Relaxed structures: Fm-3m TaC(100) on P6/mmm ZrB2(10-11)

7 cells of TaC(100) on 5 of ZrB2(10-11), with [011] along [1-210]; the film is strained by +4.7% and −2.5% in the plane and −0.1% along its normal. The learned potential PET-MAD placed the film on the substrate, for up to three pairs of terminations. DFT then relaxed up to 6 Å on each side of the interface, with the rest of the substrate held and the rest of the film rigid, and the same atoms of each slab alone.

The interface (60 B, 42 C, 42 Ta and 30 Zr atoms), relaxed in r2SCAN+rVV10:
174
Lattice="3.1646 0 0 -1.5823 22.4126 0 0 0 38.4" pbc="T T F"
B 0.002 2.47 6.893
B 1.584 6.952 6.893
B 0.002 11.435 6.893
B 1.584 15.917 6.893
B 0.002 20.4 6.893
Zr 1.583 0.571 7.141
Zr 0.001 5.054 7.141
Zr 1.583 9.536 7.141
Zr 0.001 14.019 7.141
Zr 1.583 18.502 7.141
B 1.584 3.08 7.37
B 0.002 7.563 7.37
B 1.584 12.045 7.37
B 0.002 16.528 7.37
B 1.584 21.01 7.37
B 1.583 4.227 8.92
B 0.001 8.71 8.92
B 1.583 13.192 8.92
B 0.001 17.674 8.92
B 1.583 22.157 8.92
Zr 0 2.265 9.316
Zr 1.582 6.747 9.316
Zr 0 11.23 9.316
Zr 1.582 15.712 9.316
Zr 0 20.195 9.316
B 1.582 0.307 9.625
B 0 4.79 9.625
B 1.582 9.273 9.625
B 0 13.755 9.625
B 1.582 18.238 9.625
B 1.583 1.422 11.095
B 0 5.905 11.095
B 1.583 10.387 11.095
B 0 14.87 11.095
B 1.583 19.352 11.095
Zr 1.582 3.949 11.449
Zr 0 8.432 11.449
Zr 1.582 12.914 11.449
Zr 0 17.397 11.449
Zr 1.582 21.879 11.449
B 0 1.976 11.806
B 1.582 6.459 11.806
B 0 10.941 11.806
B 1.582 15.424 11.806
B 0 19.906 11.806
B 0 3.093 13.252
B 1.582 7.576 13.252
B 0 12.058 13.252
B 1.582 16.541 13.252
B 0 21.023 13.252
Zr 1.582 1.127 13.588
Zr 0.001 5.618 13.633
Zr 0.003 14.568 13.591
Zr 1.58 19.07 13.619
Zr 1.579 10.102 13.657
B 1.585 3.661 13.973
B -0.003 8.139 14.002
B 1.585 12.61 13.985
B -0.001 17.117 13.952
B 1.581 21.583 13.958
B -0.002 0.292 15.379
B 1.601 13.744 15.409
B -0.01 18.221 15.431
B 1.588 4.77 15.453
B -0.009 9.262 15.484
Zr 0.004 2.808 15.745
Zr 1.589 16.285 15.707
Zr 1.583 7.284 15.828
Zr -0.009 20.722 15.777
Zr 0.001 11.783 15.877
B 1.582 0.853 16.087
B 0.028 14.326 16.093
B 0.008 5.314 16.197
B 1.562 9.819 16.225
B 1.563 18.773 16.164
B 1.589 1.961 17.52
B 0.017 15.507 17.457
B 1.55 19.865 17.646
B 0.011 6.418 17.664
B 1.545 10.942 17.736
Zr 1.575 22.396 17.82
Zr 1.695 13.66 17.908
Zr 1.606 4.471 18.021
Zr -0.035 8.929 18.027
Zr -0.045 17.936 17.998
B 1.571 16.055 18.067
B 0.015 2.461 18.198
B -0.033 20.457 18.35
B 1.599 7.049 18.352
B -0.045 11.44 18.522
C 1.577 8.077 19.643
C -0.033 21.467 19.585
Ta 0.117 6.422 20.184
C -0.465 11.678 20.226
C -0.217 17.991 20.309
Ta 1.457 19.627 20.276
C 1.668 4.887 20.35
Ta 1.205 10.193 20.363
C -0.44 14.745 20.382
Ta 1.294 16.337 20.392
Ta 0.059 3.324 20.541
Ta -0.007 0.386 20.624
C 1.616 1.849 20.588
Ta 0.977 13.204 20.621
C 0.286 6.667 22.438
C 0.863 9.977 22.496
Ta -0.285 17.96 22.508
C 1.395 19.544 22.522
Ta 1.819 5.117 22.571
Ta 1.886 8.12 22.567
Ta -0.588 11.574 22.619
C 1.21 16.382 22.597
Ta -0.087 21.122 22.65
C 3.138 0.277 22.689
C 0.127 3.474 22.679
C 1.039 13.186 22.674
Ta -0.479 14.8 22.672
Ta 1.606 1.839 22.757
Ta 0.808 9.978 24.706
Ta -0.015 0.293 24.839
Ta 0.208 3.529 24.85
C 1.863 5.097 24.819
Ta 0.351 6.677 24.753
C 2.108 8.288 24.753
C -0.733 11.521 24.824
Ta 0.919 13.096 24.819
Ta 1.211 16.387 24.818
C -0.301 17.938 24.802
Ta 1.353 19.483 24.794
C -0.114 21.099 24.815
C 1.674 1.914 24.898
C -0.52 14.741 24.85
C 0.006 0.309 27.037
Ta 1.702 1.91 27.037
C 0.232 3.511 27.037
Ta 1.928 5.112 27.037
C 0.459 6.713 27.037
Ta 2.154 8.314 27.037
C 0.685 9.915 27.037
Ta -0.785 11.515 27.037
C 0.91 13.116 27.037
Ta -0.559 14.717 27.037
C 1.137 16.318 27.037
Ta -0.333 17.919 27.037
C 1.363 19.52 27.037
Ta -0.107 21.121 27.037
Ta 0.01 0.311 29.204
Ta 0.236 3.513 29.204
Ta 0.463 6.714 29.204
Ta 0.689 9.916 29.204
Ta 0.915 13.118 29.204
Ta 1.141 16.32 29.204
Ta 1.367 19.521 29.204
C 1.707 1.913 29.277
C 1.933 5.115 29.277
C 2.159 8.317 29.277
C -0.779 11.519 29.277
C -0.553 14.72 29.277
C -0.327 17.922 29.277
C -0.101 21.124 29.277
Ta 1.71 1.915 31.328
Ta 1.936 5.117 31.328
Ta 2.162 8.319 31.328
Ta -0.776 11.52 31.328
Ta -0.55 14.722 31.328
Ta -0.324 17.924 31.328
Ta -0.098 21.126 31.328
C 0.016 0.313 31.549
C 0.242 3.515 31.549
C 0.468 6.717 31.549
C 0.694 9.919 31.549
C 0.92 13.12 31.549
C 1.146 16.322 31.549
C 1.372 19.524 31.549

The strained slab of Fm-3m TaC(100) alone (42 C and 42 Ta atoms), relaxed in r2SCAN+rVV10:
84
Lattice="3.1646 0 0 -1.5823 22.4126 0 0 0 25.6" pbc="T T F"
C 1.745 1.89 7.184
C 1.972 5.092 7.185
C 2.199 8.294 7.184
C -0.741 11.496 7.184
C -0.514 14.697 7.184
C -0.29 17.899 7.184
C -0.062 21.101 7.185
Ta 0.05 0.289 7.386
Ta 0.278 3.493 7.386
Ta 0.501 6.692 7.386
Ta 0.73 9.895 7.385
Ta 0.955 13.097 7.386
Ta 1.181 16.299 7.385
Ta 1.406 19.501 7.386
C 0.051 0.29 9.446
C 0.275 3.49 9.447
C 0.504 6.693 9.446
C 0.728 9.894 9.446
C 0.955 13.097 9.446
C 1.18 16.298 9.446
C 1.405 19.499 9.446
Ta 1.743 1.889 9.513
Ta 1.971 5.092 9.514
Ta 2.199 8.295 9.513
Ta -0.743 11.494 9.513
Ta -0.512 14.699 9.513
Ta -0.293 17.896 9.513
Ta -0.061 21.102 9.514
Ta 0.06 0.295 11.657
C 1.745 1.89 11.712
Ta 0.264 3.484 11.657
C 1.972 5.093 11.711
Ta 0.515 6.701 11.657
C 2.2 8.295 11.712
Ta 0.721 9.891 11.656
C -0.741 11.496 11.711
Ta 0.957 13.098 11.656
C -0.513 14.698 11.711
Ta 1.183 16.3 11.656
C -0.29 17.899 11.711
Ta 1.398 19.494 11.657
C -0.063 21.1 11.711
C 0.05 0.289 13.908
Ta 1.745 1.89 13.908
C 0.276 3.491 13.908
Ta 1.971 5.091 13.908
C 0.502 6.692 13.908
Ta 2.197 8.293 13.908
C 0.728 9.894 13.908
Ta -0.742 11.495 13.908
C 0.954 13.096 13.908
Ta -0.516 14.697 13.908
C 1.18 16.298 13.908
Ta -0.29 17.899 13.908
C 1.406 19.5 13.908
Ta -0.063 21.1 13.908
Ta 0.053 0.29 16.076
C 1.75 1.893 16.149
Ta 0.28 3.492 16.076
C 1.976 5.095 16.149
Ta 0.506 6.694 16.076
C 2.202 8.296 16.149
Ta 0.732 9.896 16.076
C -0.736 11.498 16.149
Ta 0.958 13.098 16.076
C -0.51 14.7 16.149
Ta 1.184 16.299 16.076
C -0.284 17.902 16.149
Ta 1.41 19.501 16.076
C -0.058 21.104 16.149
Ta 1.753 1.895 18.2
Ta 1.98 5.096 18.2
Ta 2.205 8.298 18.2
Ta -0.733 11.5 18.2
Ta -0.507 14.702 18.2
Ta -0.281 17.904 18.2
Ta -0.055 21.105 18.2
C 0.059 0.293 18.421
C 0.285 3.495 18.421
C 0.511 6.697 18.421
C 0.737 9.898 18.421
C 0.963 13.1 18.421
C 1.189 16.302 18.421
C 1.415 19.504 18.421
